Relaxed surfaces of LiI (Fm-3m)

Miller indices refer to the conventional cell with roughly a = 6.0 Å. A slab's termination, or an adsorbate's site, needn't be the most stable one. Unless it was free, the lattice is the bulk crystal's, which may come from another functional.

A (100) slab (5 I and 5 Li atoms), relaxed in r2SCAN:
10
Lattice="4.2562 0 0 0 4.2562 0 0 0 26.3184" pbc="T T F"
I 2.128 2.128 7.051
Li 0 0 7.353
Li 2.128 2.128 10.013
I 0 0 10.166
Li 0 0 13.159
I 2.128 2.128 13.159
I 0 0 16.153
Li 2.128 2.128 16.306
Li 0 0 18.965
I 2.128 2.128 19.267

A (110) slab (14 I and 14 Li atoms), relaxed in r2SCAN:
28
Lattice="6.0192 0 0 0 8.5124 0 0 0 29.1768" pbc="T T F"
I 3.01 0.009 7.167
Li 0 0.008 7.605
I 0 2.15 9.293
I 0 6.345 9.255
Li 3.01 6.667 9.349
Li 3.01 1.848 9.362
I 3.01 4.253 11.281
Li 0 8.479 11.287
Li 0 4.277 11.391
I 3.01 8.507 11.497
I 0 2.136 13.537
I 0 6.374 13.509
Li 3.01 2.187 13.561
Li 3.01 6.319 13.558
Li 0 0.066 15.619
Li 0 4.197 15.616
I 3.01 4.248 15.64
I 3.01 0.01 15.668
I 0 6.389 17.68
Li 3.01 2.107 17.786
I 0 2.131 17.896
Li 3.01 6.418 17.89
Li 0 4.537 19.815
Li 0 8.229 19.828
I 3.01 0.04 19.922
I 3.01 4.235 19.883
Li 3.01 6.376 21.571
I 0 6.375 22.01

A (210) slab (12 I and 12 Li atoms), relaxed in r2SCAN:
24
Lattice="6.0192 0 0 -3.0096 6.7297 0 0 0 29.0853" pbc="T T F"
I 3.01 0.191 7.035
Li 0 0.259 7.51
I 0 2.798 8.486
Li 3.01 2.503 8.659
Li 0 5.536 9.533
I 3.01 5.369 9.758
Li 0 1.463 11.129
I 3.01 1.331 11.219
I 0 4.045 12.522
Li 3.01 4.039 12.587
I 3.01 6.728 13.849
Li 0 6.68 13.938
Li 0 2.741 15.148
I 3.01 2.694 15.236
Li 3.01 5.383 16.498
I 0 5.376 16.563
I 0 1.36 17.866
Li 3.01 1.229 17.956
I 3.01 4.052 19.327
Li 0 3.886 19.553
Li 0 0.189 20.426
I 0 6.624 20.599
Li 3.01 2.432 21.576
I 0 2.501 22.05

A (311) slab (18 I and 18 Li atoms), relaxed in r2SCAN:
36
Lattice="7.372 0 0 2.4573 8.15 0 0 0 30.6137" pbc="T T F"
I 7.875 4.283 7.006
Li 1.512 2.101 8.34
Li 2.57 5.511 8.334
I 4.78 7.445 8.706
I 3.995 3.198 9.011
Li 6.469 4.69 9.342
Li 4.594 0.59 10.036
I 8.547 6.361 10.667
I 7.495 2.227 10.799
Li 3.71 7.726 11.514
Li 2.596 3.625 11.688
I 3.707 1.071 12.64
I 4.893 5.213 12.589
Li 6.169 2.629 13.523
Li 7.355 6.623 13.547
I 7.369 0.002 14.393
I 8.604 4.088 14.368
Li 2.457 1.482 15.307
Li 3.686 5.557 15.307
I 4.918 2.961 16.221
I 6.14 7.026 16.246
Li 6.118 0.334 17.091
Li 7.389 4.49 17.067
I 1.208 1.893 17.974
I 2.479 5.901 18.025
Li 4.776 7.489 18.926
Li 3.662 3.388 19.1
I 4.791 0.737 19.815
I 6.197 4.752 19.947
Li 7.692 2.373 20.578
Li 8.275 6.424 21.271
I 3.377 7.916 21.603
I 2.592 3.669 21.908
Li 3.403 0.863 22.274
Li 4.802 5.603 22.28
I 6.869 6.83 23.607
